Relaxed structures: P-3m1 Ni2In3(01-11) on Fm-3m TaN(100)

1 cell of Ni2In3(01-11) on 3 of TaN(100), with [2-1-10] along [001]; the film is strained by +1.5% and +0.3% in the plane and −0.4% along its normal. The learned potential PET-MAD placed the film on the substrate, for up to three pairs of terminations. DFT then relaxed up to 6 Å on each side of the interface, with the rest of the substrate held and the rest of the film rigid, and the same atoms of each slab alone.

The interface (12 In, 18 N, 8 Ni and 18 Ta atoms), relaxed in r2SCAN+rVV10:
56
Lattice="3.1032 3.1032 0 -6.2063 3.1032 0 0 0 38.4" pbc="T T F"
N -3.381 3.003 7.153
N -0.277 3.003 7.153
N 2.826 3.003 7.153
Ta -1.831 1.448 7.514
Ta 1.272 1.448 7.514
Ta -1.831 4.551 7.514
Ta -3.341 3.025 9.439
Ta -0.238 3.025 9.439
Ta 2.865 3.025 9.439
N -1.789 1.476 9.69
N 1.314 1.476 9.69
N -1.789 4.58 9.69
N -3.404 3.011 11.694
N -0.301 3.011 11.694
N 2.802 3.011 11.694
Ta -1.844 1.462 11.905
Ta 1.259 1.462 11.905
Ta -1.844 4.565 11.905
Ta -0.024 0.098 13.858
Ta -3.12 3.199 13.895
Ta 0.004 3.197 13.886
N -1.576 4.737 14.133
N -1.575 1.649 14.156
N 1.515 1.63 14.192
N -3.167 3.068 16.146
N 2.992 3.127 16.066
N -0.126 3.195 16.212
Ta -1.74 4.738 16.316
Ta -1.563 1.531 16.393
Ta 1.442 1.578 16.402
Ta -3.197 3.369 18.349
Ta 0.051 0.247 18.395
N -1.473 4.765 18.434
N -1.602 1.778 18.547
Ta 0.121 3.145 18.476
N 1.626 1.754 18.748
Ni -4.516 4.402 20.701
In -1.809 4.875 20.767
In -0.864 0.821 21.244
Ni -0.14 3.226 21.854
In -2.864 2.834 22.398
In 1.365 1.727 23.401
Ni -1.316 1.326 23.825
In -0.72 3.815 24.418
Ni -3.275 3.268 24.985
In -2.886 5.981 25.34
In -1.755 1.746 26.496
Ni -1.377 4.471 26.84
In -3.89 3.88 27.453
Ni -0.22 0.212 28.005
In 0.181 2.911 28.36
In -1.834 4.928 29.537
Ni -4.541 4.536 29.915
In -0.75 0.743 30.704
Ni -0.229 3.33 30.859
In -2.835 2.828 31.328

The strained slab of P-3m1 Ni2In3(01-11) alone (12 In and 8 Ni atoms), relaxed in r2SCAN+rVV10:
20
Lattice="3.1032 3.1032 0 -6.2063 3.1032 0 0 0 24" pbc="T T F"
In -2.096 4.833 6.639
Ni -4.726 4.359 7.055
In -1.1 0.731 7.2
Ni -0.406 3.14 7.986
In -3.107 2.739 8.383
In 1.082 1.658 9.548
Ni -1.615 1.256 9.911
In -1.039 3.776 10.45
Ni -3.557 3.182 11.078
In -3.179 5.913 11.433
In -2.038 1.672 12.575
Ni -1.66 4.398 12.919
In -4.173 3.807 13.532
Ni 2.6 3.242 14.084
In -0.101 2.838 14.439
In -2.116 4.855 15.616
Ni -4.823 4.463 15.994
In -1.032 0.669 16.783
Ni -0.512 3.256 16.938
In -3.118 2.755 17.407
